Relaxed structures from a DFT study of these cases:
- HfCl4 adsorbed on a full inhibitor layer of benzenethiol (bound by PhSH → C6H5S* + ½ H2; 5.4 per nm²) on bare Cu(111)
- the reaction [C6H5S]* + HfCl4 → Cl* + [C6H5S]HfCl3 at a full inhibitor layer of benzenethiol (bound by PhSH → C6H5S* + ½ H2; 5.4 per nm²) on bare Cu(111)
- HfCl4 adsorbed on a full inhibitor layer of benzenethiol (bound by PhSH → C6H5S* + ½ H2; 5.4 per nm²), less one molecule per cell, on bare Cu(111)
- the reaction [C6H5S]* + HfCl4 → Cl* + [C6H5S]HfCl3 at a full inhibitor layer of benzenethiol (bound by PhSH → C6H5S* + ½ H2; 5.4 per nm²), less one molecule per cell, on bare Cu(111)

They can include metastable forms and reference structures, such as a clean host or a free molecule. Learned potentials proposed many of the starting structures, and made any amorphous part.

A slab (C48Cl4Cu108H40HfS8), relaxed in r2SCAN+rVV10 with the first 54 atoms held:
209
Lattice="13.0813 0 0 -6.5407 11.3288 0 0 0 32.5" pbc="T T F"
Cu 2.907 0 6
Cu 7.267 0 6
Cu 11.628 0 6
Cu 0.727 1.259 6
Cu 5.087 1.259 6
Cu 9.448 1.259 6
Cu -1.454 2.518 6
Cu 2.907 2.518 6
Cu 7.267 2.518 6
Cu 0.727 3.776 6
Cu 5.087 3.776 6
Cu 9.448 3.776 6
Cu -1.454 5.035 6
Cu 2.907 5.035 6
Cu 7.267 5.035 6
Cu -3.634 6.294 6
Cu 0.727 6.294 6
Cu 5.087 6.294 6
Cu -1.454 7.553 6
Cu 2.907 7.553 6
Cu 7.267 7.553 6
Cu -3.634 8.811 6
Cu 0.727 8.811 6
Cu 5.087 8.811 6
Cu -5.814 10.07 6
Cu -1.453 10.07 6
Cu 2.907 10.07 6
Cu 1.454 0 8.056
Cu 5.814 0 8.056
Cu 10.174 0 8.056
Cu -0.727 1.259 8.056
Cu 3.634 1.259 8.056
Cu 7.994 1.259 8.056
Cu 1.454 2.518 8.056
Cu 5.814 2.518 8.056
Cu 10.174 2.518 8.056
Cu -0.727 3.776 8.056
Cu 3.634 3.776 8.056
Cu 7.994 3.776 8.056
Cu -2.907 5.035 8.056
Cu 1.454 5.035 8.056
Cu 5.814 5.035 8.056
Cu -0.727 6.294 8.056
Cu 3.634 6.294 8.056
Cu 7.994 6.294 8.056
Cu -2.907 7.553 8.056
Cu 1.454 7.553 8.056
Cu 5.814 7.553 8.056
Cu -5.087 8.811 8.056
Cu -0.727 8.811 8.056
Cu 3.634 8.811 8.056
Cu -2.907 10.07 8.056
Cu 1.454 10.07 8.056
Cu 5.814 10.07 8.056
Cu 10.883 1.228 10.09
Cu 2.163 1.251 10.091
Cu 6.537 1.25 10.115
Cu -0.012 2.489 10.123
Cu 4.353 2.506 10.083
Cu 10.889 3.75 10.101
Cu 2.165 3.772 10.099
Cu 6.53 3.764 10.096
Cu 0.006 5.023 10.091
Cu 8.72 5.022 10.102
Cu -2.195 6.298 10.115
Cu 2.172 6.289 10.11
Cu 6.521 6.269 10.087
Cu -0.014 7.544 10.126
Cu 4.343 7.534 10.098
Cu 8.719 7.533 10.1
Cu -2.187 8.811 10.096
Cu 2.166 8.807 10.124
Cu 6.52 8.788 10.079
Cu -4.348 10.061 10.085
Cu -0.006 10.071 10.104
Cu 4.346 10.051 10.132
Cu -2.182 11.326 10.138
Cu 2.182 11.322 10.115
Cu 6.535 11.32 10.083
Cu 8.708 2.503 10.151
Cu 4.34 5.014 10.152
Cu 7.263 0.054 12.142
Cu 2.923 2.54 12.079
Cu 11.614 2.516 12.139
Cu 0.678 3.666 12.13
Cu -1.449 5.018 12.074
Cu 7.204 5.028 12.101
Cu 7.255 7.537 12.097
Cu 2.877 7.562 12.143
Cu -3.71 8.795 12.13
Cu 7.279 10.023 12.07
Cu 5.151 11.254 12.126
Cu 0.704 1.184 12.193
Cu 5.067 1.247 12.152
Cu 9.445 1.267 12.194
Cu 7.284 2.524 12.167
Cu 5.061 3.767 12.161
Cu 9.47 3.758 12.179
Cu 2.897 5.023 12.187
Cu 5.092 6.227 12.152
Cu -3.617 6.323 12.187
Cu 0.692 6.35 12.15
Cu -1.457 7.518 12.171
Cu 0.696 8.785 12.154
Cu 5.143 8.822 12.156
Cu -1.437 10.106 12.153
Cu 2.953 10.083 12.186
Cu -3.642 11.293 12.152
S 1.275 5.001 13.823
S 2.196 1.199 13.909
S 11.128 1.218 13.905
S 8.573 5.111 13.862
S 4.512 7.543 13.862
S -2.148 8.81 13.865
S 1.411 10.185 13.894
Cl 5.776 2.48 14.054
H -5.43 9.864 14.525
H 10.804 3.928 14.867
H 8.544 1.484 15.05
H -0.917 6.545 15.224
C 2.028 0.274 15.413
H 2.171 7.2 15.394
C -5.096 10.339 15.446
C 11.517 1.991 15.462
C 1.664 5.126 15.546
H -3.879 7.372 15.518
C -1.586 8.567 15.533
C 8.443 5.371 15.614
C 4.902 7.77 15.58
H 4.291 9.831 15.577
C 1.609 10.763 15.567
C -1.905 3.323 15.686
C 8.477 0.759 15.852
H 5.515 5.726 15.862
C -1.07 7.34 15.947
H 1.138 3.087 15.971
H 7.593 3.43 15.989
C 2.08 6.35 16.059
H -2.174 10.551 16.113
C 8.889 6.566 16.168
C 4.644 9.001 16.18
H 12.301 0.18 16.317
C 5.347 6.686 16.337
C 1.513 4.018 16.377
C 7.975 4.342 16.431
H 1.193 8.818 16.376
C -1.789 9.597 16.45
C 12.017 1.208 16.501
C 2.475 0.871 16.592
H 2.968 1.833 16.551
C 1.488 9.834 16.598
H 7.366 8.714 16.682
C -5.264 9.695 16.662
C -1.81 3.846 16.967
H -2.124 4.867 17.143
C 8.753 1.124 17.162
C -0.778 7.146 17.292
H 9.066 2.137 17.376
C 2.369 6.459 17.408
C 4.836 9.145 17.549
H -0.371 6.196 17.613
C 8.941 6.704 17.55
C 1.828 4.137 17.725
C 5.522 6.842 17.704
C 2.278 0.227 17.805
C -0.95 1.752 17.774
C 8.031 4.496 17.808
H 2.697 7.413 17.802
C -1.514 9.381 17.791
C -4.869 10.306 17.848
C 1.741 10.22 17.905
C -1.345 3.063 18.017
H -3.768 7.63 17.971
H 4.638 10.105 18.009
C 8.664 0.195 18.193
Cl 5.406 1.977 18.184
C 2.259 5.354 18.244
C -1.011 8.156 18.218
H 5.838 5.993 18.296
C 5.271 8.068 18.314
H 1.717 3.273 18.371
H 7.697 3.687 18.444
C 8.536 5.662 18.374
H -1.707 10.181 18.498
H -0.561 1.135 18.576
H 2.614 0.703 18.719
H 1.657 9.474 18.689
H -5.018 9.799 18.794
H -1.279 3.479 19.016
H 8.898 0.497 19.208
H 2.504 5.44 19.295
H -0.805 7.982 19.269
H 5.411 8.179 19.383
H 8.592 5.76 19.452
H -0.046 10.243 20.09
Hf 5.482 2.035 20.479
H 2.245 9.939 20.967
Cl 7.673 2.632 21.076
Cl 4.238 3.876 21.117
C 0.206 10.583 21.088
S 4.136 0.165 21.221
C 1.491 10.409 21.587
C -0.776 11.201 21.879
C 1.811 10.849 22.864
C 6.096 0.307 23.173
H 2.817 10.721 23.243
C 7.382 0.127 23.656
H 5.336 0.784 23.78
H 7.633 0.475 24.65

A slab (C42ClCu108H35S7), relaxed in r2SCAN+rVV10 with the first 54 atoms held:
193
Lattice="13.0813 0 0 -6.5407 11.3288 0 0 0 32.5" pbc="T T F"
Cu 2.907 0 6
Cu 7.267 0 6
Cu 11.628 0 6
Cu 0.727 1.259 6
Cu 5.087 1.259 6
Cu 9.448 1.259 6
Cu -1.454 2.518 6
Cu 2.907 2.518 6
Cu 7.267 2.518 6
Cu 0.727 3.776 6
Cu 5.087 3.776 6
Cu 9.448 3.776 6
Cu -1.454 5.035 6
Cu 2.907 5.035 6
Cu 7.267 5.035 6
Cu -3.634 6.294 6
Cu 0.727 6.294 6
Cu 5.087 6.294 6
Cu -1.454 7.553 6
Cu 2.907 7.553 6
Cu 7.267 7.553 6
Cu -3.634 8.811 6
Cu 0.727 8.811 6
Cu 5.087 8.811 6
Cu -5.814 10.07 6
Cu -1.453 10.07 6
Cu 2.907 10.07 6
Cu 1.454 0 8.056
Cu 5.814 0 8.056
Cu 10.174 0 8.056
Cu -0.727 1.259 8.056
Cu 3.634 1.259 8.056
Cu 7.994 1.259 8.056
Cu 1.454 2.518 8.056
Cu 5.814 2.518 8.056
Cu 10.174 2.518 8.056
Cu -0.727 3.776 8.056
Cu 3.634 3.776 8.056
Cu 7.994 3.776 8.056
Cu -2.907 5.035 8.056
Cu 1.454 5.035 8.056
Cu 5.814 5.035 8.056
Cu -0.727 6.294 8.056
Cu 3.634 6.294 8.056
Cu 7.994 6.294 8.056
Cu -2.907 7.553 8.056
Cu 1.454 7.553 8.056
Cu 5.814 7.553 8.056
Cu -5.087 8.811 8.056
Cu -0.727 8.811 8.056
Cu 3.634 8.811 8.056
Cu -2.907 10.07 8.056
Cu 1.454 10.07 8.056
Cu 5.814 10.07 8.056
Cu 2.158 1.246 10.091
Cu 6.536 1.242 10.114
Cu 10.883 1.226 10.096
Cu -0.015 2.487 10.13
Cu 4.35 2.502 10.08
Cu 10.885 3.748 10.102
Cu 2.161 3.77 10.098
Cu 6.529 3.757 10.095
Cu 0.003 5.022 10.09
Cu 4.34 5.009 10.145
Cu 8.72 5.018 10.105
Cu -2.2 6.298 10.116
Cu 2.167 6.287 10.116
Cu 6.522 6.261 10.085
Cu -0.022 7.541 10.134
Cu 4.34 7.528 10.102
Cu 8.713 7.529 10.096
Cu -2.194 8.811 10.093
Cu 2.165 8.802 10.129
Cu 6.514 8.783 10.082
Cu 4.347 10.048 10.134
Cu -4.356 10.054 10.087
Cu -0.005 10.064 10.101
Cu -2.189 11.32 10.133
Cu 2.181 11.316 10.117
Cu 6.53 11.319 10.087
Cu 8.707 2.497 10.151
Cu 7.266 0.035 12.146
Cu 5.061 1.234 12.139
Cu 2.916 2.534 12.073
Cu 11.612 2.529 12.145
Cu 0.673 3.677 12.131
Cu -1.46 5.027 12.07
Cu 7.212 5.014 12.103
Cu 5.102 6.217 12.144
Cu 7.247 7.53 12.094
Cu -3.726 8.783 12.13
Cu 7.268 10.02 12.073
Cu -1.43 10.102 12.137
Cu -3.649 11.284 12.15
Cu 5.146 11.258 12.137
Cu 0.704 1.187 12.198
Cu 9.443 1.264 12.199
Cu 7.281 2.509 12.164
Cu 5.064 3.757 12.153
Cu 9.46 3.757 12.183
Cu 2.914 5.02 12.171
Cu -3.624 6.32 12.186
Cu 0.677 6.344 12.156
Cu -1.478 7.537 12.177
Cu 2.882 7.557 12.153
Cu 0.691 8.776 12.161
Cu 5.136 8.812 12.166
Cu 2.961 10.08 12.181
S 1.332 4.994 13.812
S 2.2 1.186 13.915
S 11.108 1.253 13.909
S 8.553 5.13 13.881
S 4.505 7.524 13.873
S -2.224 8.851 13.861
S 1.42 10.136 13.89
Cl 5.749 2.442 14.032
H -5.539 9.916 14.58
H -1.03 6.408 14.945
H 10.505 3.864 15.019
H 8.555 1.392 15.096
C 2.039 0.275 15.43
H 4.129 9.95 15.369
C 11.403 1.978 15.512
H 2.141 7.17 15.46
C -1.752 8.359 15.5
C -5.156 10.376 15.49
C 1.624 5.093 15.555
C 8.252 5.33 15.624
C 4.782 7.913 15.585
C 1.456 10.702 15.582
H -4.035 7.323 15.683
C 10.933 3.255 15.806
H 7.359 3.386 15.846
C -1.217 7.1 15.76
C 8.358 0.684 15.892
H 1.067 3.049 15.924
H 5.435 5.924 16.08
C 2.015 6.31 16.106
C 4.455 9.182 16.061
H 12.357 0.21 16.272
C 8.658 6.498 16.264
H -2.395 10.237 16.316
C 1.416 3.976 16.362
C 7.694 4.28 16.354
H 0.887 8.778 16.354
C 11.98 1.194 16.509
H 3.087 1.793 16.534
C 5.207 6.912 16.459
C -1.999 9.256 16.538
C 2.546 0.857 16.595
C 1.185 9.789 16.599
C -5.346 9.759 16.717
H 7.214 8.812 16.759
C -2.11 3.711 17.116
C -0.931 6.748 17.072
C 8.485 1.058 17.222
H -2.526 4.682 17.347
H -0.502 5.777 17.275
C 4.536 9.439 17.424
H 8.815 2.061 17.457
C 2.215 6.406 17.473
C 8.575 6.582 17.648
C 1.646 4.081 17.728
C 7.591 4.39 17.735
C 2.339 0.235 17.82
C 12.039 1.674 17.81
C 5.289 7.189 17.816
C -1.724 8.882 17.844
H 4.261 10.42 17.791
H 2.504 7.359 17.897
C 1.29 10.185 17.924
C -4.888 10.357 17.887
C -1.562 2.924 18.123
H -4.163 7.484 18.139
C -1.19 7.627 18.116
C 8.221 0.151 18.242
H 7.159 3.572 18.3
C 2.047 5.291 18.286
C 4.952 8.447 18.304
H 1.488 3.21 18.354
C 8.061 5.524 18.388
H 5.594 6.404 18.495
H -0.596 1.052 18.579
H -1.915 9.586 18.646
H 2.723 0.698 18.723
H 1.074 9.467 18.707
H -5.058 9.872 18.842
H -1.537 3.291 19.143
H -0.966 7.334 19.135
H 8.33 0.453 19.278
H 2.216 5.368 19.354
H 5.002 8.651 19.367
H 8.004 5.595 19.468

A molecule (C6Cl3H5HfS), relaxed in r2SCAN+rVV10:
16
C6Cl3H5HfS
S -1.821 0.48 -1.714
C -0.759 -0.311 -0.506
C 0.37 -1.031 -0.922
C 1.168 -1.673 0.012
C 0.853 -1.609 1.365
C -0.268 -0.902 1.785
C -1.075 -0.258 0.859
H 0.611 -1.076 -1.977
H 2.041 -2.222 -0.319
H 1.482 -2.108 2.091
H -0.517 -0.85 2.837
H -1.953 0.288 1.18
Hf -0.34 2.286 -1.21
Cl 1.876 1.928 -1.808
Cl -1.129 3.928 -2.618
Cl -0.54 3.131 0.945

A slab (C42Cl4Cu108H35HfS7), relaxed in r2SCAN+rVV10 with the first 54 atoms held:
197
Lattice="13.0813 0 0 -6.5407 11.3288 0 0 0 30" pbc="T T F"
Cu 2.907 0 6
Cu 7.267 0 6
Cu 11.628 0 6
Cu 0.727 1.259 6
Cu 5.087 1.259 6
Cu 9.448 1.259 6
Cu -1.454 2.518 6
Cu 2.907 2.518 6
Cu 7.267 2.518 6
Cu 0.727 3.776 6
Cu 5.087 3.776 6
Cu 9.448 3.776 6
Cu -1.454 5.035 6
Cu 2.907 5.035 6
Cu 7.267 5.035 6
Cu -3.634 6.294 6
Cu 0.727 6.294 6
Cu 5.087 6.294 6
Cu -1.454 7.553 6
Cu 2.907 7.553 6
Cu 7.267 7.553 6
Cu -3.634 8.811 6
Cu 0.727 8.811 6
Cu 5.087 8.811 6
Cu -5.814 10.07 6
Cu -1.453 10.07 6
Cu 2.907 10.07 6
Cu 1.454 0 8.056
Cu 5.814 0 8.056
Cu 10.174 0 8.056
Cu -0.727 1.259 8.056
Cu 3.634 1.259 8.056
Cu 7.994 1.259 8.056
Cu 1.454 2.518 8.056
Cu 5.814 2.518 8.056
Cu 10.174 2.518 8.056
Cu -0.727 3.776 8.056
Cu 3.634 3.776 8.056
Cu 7.994 3.776 8.056
Cu -2.907 5.035 8.056
Cu 1.454 5.035 8.056
Cu 5.814 5.035 8.056
Cu -0.727 6.294 8.056
Cu 3.634 6.294 8.056
Cu 7.994 6.294 8.056
Cu -2.907 7.553 8.056
Cu 1.454 7.553 8.056
Cu 5.814 7.553 8.056
Cu -5.087 8.811 8.056
Cu -0.727 8.811 8.056
Cu 3.634 8.811 8.056
Cu -2.907 10.07 8.056
Cu 1.454 10.07 8.056
Cu 5.814 10.07 8.056
Cu 4.362 0.002 10.095
Cu 10.9 1.243 10.111
Cu 2.146 1.254 10.108
Cu -0.018 2.501 10.109
Cu 4.345 2.508 10.099
Cu 8.695 2.507 10.094
Cu 2.17 3.754 10.119
Cu 6.535 3.773 10.123
Cu 10.874 3.754 10.122
Cu 0.011 5.018 10.1
Cu 4.341 5.016 10.14
Cu 8.708 5.027 10.107
Cu -2.187 6.285 10.081
Cu 2.168 6.272 10.084
Cu 6.54 6.285 10.121
Cu -4.354 7.539 10.133
Cu -0.021 7.533 10.148
Cu 4.359 7.539 10.092
Cu -2.188 8.794 10.09
Cu 2.164 8.806 10.093
Cu 6.531 8.794 10.089
Cu -4.363 10.047 10.104
Cu 0.002 10.058 10.107
Cu 4.351 10.055 10.147
Cu 2.16 11.309 10.087
Cu 6.521 11.313 10.082
Cu 6.529 1.244 10.15
Cu 2.899 0.003 12.102
Cu 9.445 1.243 12.069
Cu 2.837 2.466 12.143
Cu 0.692 3.701 12.149
Cu -1.443 5.023 12.072
Cu 5.038 6.243 12.146
Cu 9.477 6.225 12.137
Cu 2.9 7.545 12.06
Cu 7.352 7.584 12.137
Cu -5.802 10.074 12.092
Cu -1.457 10.087 12.086
Cu 7.256 0.019 12.193
Cu 0.715 1.208 12.167
Cu 5.07 1.225 12.197
Cu 7.266 2.463 12.168
Cu 11.592 2.561 12.172
Cu 5.111 3.796 12.155
Cu 9.468 3.754 12.173
Cu 2.893 5.031 12.174
Cu 7.268 5.082 12.175
Cu 0.702 6.334 12.17
Cu -1.462 7.55 12.185
Cu 0.69 8.763 12.154
Cu 5.07 8.841 12.163
Cu -3.627 8.919 12.191
Cu 2.93 10.063 12.159
Cu 5.072 11.282 12.178
S 5.881 7.591 13.82
S 12.351 1.247 13.935
S 4.362 2.548 13.894
S 8.068 3.823 13.944
S 1.382 5.047 13.901
S -2.975 7.621 13.909
S 1.507 10.078 13.9
H 1.999 0.388 14.711
H -2.203 4.336 14.703
H 5.668 0.151 14.938
H 3.391 6.897 14.974
H 8.934 1.295 15.057
H -0.467 6.809 15.124
H 5.025 9.883 15.404
C 0.154 1.187 15.485
C 4.907 2.079 15.518
C 8.892 4.107 15.502
C 2.049 5.307 15.529
C -2.236 7.977 15.488
C 6.203 8.08 15.494
C 2.067 10.547 15.522
C 1.463 0.721 15.596
C 10.263 4.338 15.599
C 8.951 0.533 15.829
C 5.493 0.839 15.76
C 3.003 6.291 15.786
H 7.433 6.355 15.838
C -1.012 7.412 15.844
C 5.636 9.237 16.026
H -3.903 9.189 16.107
H 1.82 8.549 16.246
H 0.852 3.722 16.349
C 6.99 7.239 16.278
H 4.234 3.937 16.363
C -2.951 8.759 16.395
H 11.536 1.987 16.515
C 2.079 9.563 16.508
C -0.534 1.622 16.618
C 4.678 2.971 16.566
H 7.041 3.886 16.571
C 1.562 4.51 16.566
C 8.102 4.085 16.654
C 2.074 0.696 16.844
C -2.25 4.564 16.847
H 3.096 0.346 16.926
H -1.184 4.747 16.92
C 5.848 0.496 17.059
C 9.27 0.856 17.142
C 3.453 6.485 17.089
C -0.513 7.618 17.122
H -0.227 10.865 17.243
H 4.193 7.252 17.286
H 9.501 1.884 17.392
H 0.429 7.16 17.408
C 5.866 9.542 17.362
C 7.208 7.557 17.609
C -2.431 8.975 17.664
C 2.405 9.898 17.814
H 5.428 10.44 17.777
C 0.086 1.593 17.859
C 5.024 2.609 17.861
C 8.681 4.318 17.893
C 2.01 4.72 17.863
C 1.392 1.128 17.977
C 10.047 4.561 17.995
C -1.215 8.407 18.028
C 5.608 1.371 18.112
C 2.95 5.71 18.131
C 2.721 11.213 18.137
H 7.832 6.907 18.209
C 6.647 8.708 18.155
H -2.98 9.598 18.363
H 2.411 9.124 18.576
H -0.458 1.939 18.732
H 4.836 3.306 18.671
H 1.629 4.091 18.66
H 8.058 4.298 18.782
H 1.886 1.111 18.942
H -2.578 4.746 18.961
H -0.779 8.624 18.997
H 5.89 1.092 19.121
H 3.303 5.87 19.143
H 9.502 0.154 19.159
H 6.824 8.959 19.195
Cl -0.152 6.016 20.577
Cl -3.808 7.135 20.672
Hf -1.708 7.394 21.579
Cl -1.063 9.611 21.578
Cl -1.849 6.743 23.779

A slab (C42Cl4Cu108H35HfS7), relaxed in r2SCAN+rVV10 with the first 54 atoms held:
197
Lattice="13.0813 0 0 -6.5407 11.3288 0 0 0 30" pbc="T T F"
Cu 2.907 0 6
Cu 7.267 0 6
Cu 11.628 0 6
Cu 0.727 1.259 6
Cu 5.087 1.259 6
Cu 9.448 1.259 6
Cu -1.454 2.518 6
Cu 2.907 2.518 6
Cu 7.267 2.518 6
Cu 0.727 3.776 6
Cu 5.087 3.776 6
Cu 9.448 3.776 6
Cu -1.454 5.035 6
Cu 2.907 5.035 6
Cu 7.267 5.035 6
Cu -3.634 6.294 6
Cu 0.727 6.294 6
Cu 5.087 6.294 6
Cu -1.454 7.553 6
Cu 2.907 7.553 6
Cu 7.267 7.553 6
Cu -3.634 8.811 6
Cu 0.727 8.811 6
Cu 5.087 8.811 6
Cu -5.814 10.07 6
Cu -1.453 10.07 6
Cu 2.907 10.07 6
Cu 1.454 0 8.056
Cu 5.814 0 8.056
Cu 10.174 0 8.056
Cu -0.727 1.259 8.056
Cu 3.634 1.259 8.056
Cu 7.994 1.259 8.056
Cu 1.454 2.518 8.056
Cu 5.814 2.518 8.056
Cu 10.174 2.518 8.056
Cu -0.727 3.776 8.056
Cu 3.634 3.776 8.056
Cu 7.994 3.776 8.056
Cu -2.907 5.035 8.056
Cu 1.454 5.035 8.056
Cu 5.814 5.035 8.056
Cu -0.727 6.294 8.056
Cu 3.634 6.294 8.056
Cu 7.994 6.294 8.056
Cu -2.907 7.553 8.056
Cu 1.454 7.553 8.056
Cu 5.814 7.553 8.056
Cu -5.087 8.811 8.056
Cu -0.727 8.811 8.056
Cu 3.634 8.811 8.056
Cu -2.907 10.07 8.056
Cu 1.454 10.07 8.056
Cu 5.814 10.07 8.056
Cu 2.165 1.25 10.076
Cu 6.521 1.239 10.147
Cu 10.885 1.246 10.099
Cu -0.014 2.517 10.107
Cu 4.348 2.513 10.089
Cu 8.701 2.509 10.101
Cu 2.169 3.747 10.099
Cu 6.537 3.769 10.102
Cu 10.894 3.752 10.124
Cu 0.003 5.022 10.092
Cu 4.358 5.028 10.106
Cu 8.713 5.025 10.108
Cu -2.184 6.28 10.1
Cu 2.164 6.284 10.09
Cu 6.537 6.297 10.13
Cu -4.355 7.542 10.132
Cu 4.36 7.554 10.082
Cu -2.181 8.784 10.091
Cu 2.173 8.818 10.104
Cu 6.534 8.795 10.09
Cu -4.36 10.047 10.095
Cu 0.004 10.048 10.102
Cu -2.181 11.325 10.101
Cu 2.163 11.31 10.102
Cu 6.507 11.314 10.082
Cu -0.007 7.526 10.157
Cu 4.359 10.063 10.172
Cu 2.881 0.006 12.104
Cu 0.718 1.223 12.087
Cu 9.404 1.241 12.086
Cu 2.822 2.464 12.139
Cu 5.09 3.807 12.117
Cu 9.521 3.756 12.15
Cu -1.448 5.023 12.097
Cu 2.883 5.017 12.092
Cu 7.222 5.099 12.145
Cu 4.987 6.256 12.149
Cu 2.895 7.541 12.073
Cu -5.818 10.098 12.087
Cu -1.467 10.085 12.085
Cu 7.218 0.009 12.189
Cu 5.035 1.248 12.201
Cu -1.419 2.515 12.178
Cu 7.218 2.456 12.153
Cu 0.743 3.719 12.167
Cu 9.451 6.228 12.151
Cu 0.763 6.274 12.21
Cu -1.424 7.543 12.179
Cu 7.349 7.608 12.154
Cu 0.7 8.741 12.165
Cu 5.091 8.825 12.186
Cu -3.647 8.929 12.174
Cu 2.945 10.061 12.184
Cu 5.105 11.321 12.22
S 8.04 3.808 13.806
S 4.215 2.599 13.891
S 5.872 7.488 13.851
S -2.931 7.639 13.854
S 1.433 10.065 13.89
S 11.138 1.297 14.01
S 0.279 4.969 13.995
H 0.84 0.315 14.366
H 2.702 6.534 14.699
H -1.415 11.265 14.715
H 4.371 9.699 15.011
C 0.443 0.642 15.327
H 8.255 1.284 15.263
H 10.394 4.609 15.298
C 12.239 1.172 15.408
H -0.61 7.059 15.449
C 4.36 1.8 15.472
C 8.299 4.153 15.523
C 1.252 5.145 15.482
C 5.719 8.099 15.513
C 4.838 0.499 15.599
C 2.345 6.005 15.58
C -2.582 7.894 15.577
C 1.55 10.496 15.612
C 4.902 9.187 15.807
C 8.218 0.498 16.009
H 6.248 3.734 16.018
C 9.56 4.529 15.989
H -4.499 8.786 15.97
C -1.363 7.477 16.106
H 1.402 8.447 16.235
H 7.054 6.597 16.277
H 2.213 0.09 16.4
C 7.217 4.035 16.397
C -3.563 8.45 16.397
C 1.212 0.5 16.474
H 3.618 3.545 16.484
H -0.036 3.777 16.528
C 6.413 7.433 16.524
C 11.731 1.57 16.646
C 3.998 2.537 16.6
C 0.8 4.46 16.614
C 1.485 9.476 16.559
H 10.732 1.983 16.707
C 2.96 6.201 16.814
H 3.798 6.883 16.888
C -1.58 11.268 16.862
H -1.191 10.264 16.959
C 4.779 9.604 17.125
C 9.722 4.802 17.342
C 8.288 0.797 17.363
H 4.148 10.451 17.352
C -1.136 7.597 17.471
C 0.7 0.878 17.711
H 8.376 1.832 17.672
C 7.397 4.312 17.745
H -2.384 5.109 17.703
C -0.582 1.408 17.792
C 1.424 4.658 17.838
C 6.277 7.858 17.838
C -3.323 8.567 17.759
C 4.129 1.967 17.858
C 2.497 5.537 17.946
H -0.187 7.267 17.879
C 1.543 9.791 17.91
C 4.608 0.667 17.993
C 5.459 8.942 18.142
C 8.647 4.701 18.22
C -2.113 8.141 18.299
C 1.67 11.114 18.316
H 6.552 4.224 18.419
H -4.084 9.008 18.394
H 1.303 0.754 18.603
H 6.82 7.337 18.619
H 1.498 8.993 18.643
H 3.841 2.542 18.732
H 1.065 4.116 18.707
H 12.086 1.695 18.751
H 2.976 5.705 18.905
H 4.716 0.22 18.975
H 5.355 9.28 19.167
H 8.784 4.925 19.271
H 8.255 0.03 19.371
H -1.923 8.267 19.358
Cl -1.508 3.909 20.38
Cl 0.45 7.105 20.849
Hf -1.26 5.796 21.666
Cl -3.251 6.953 21.733
Cl -0.712 5.142 23.8
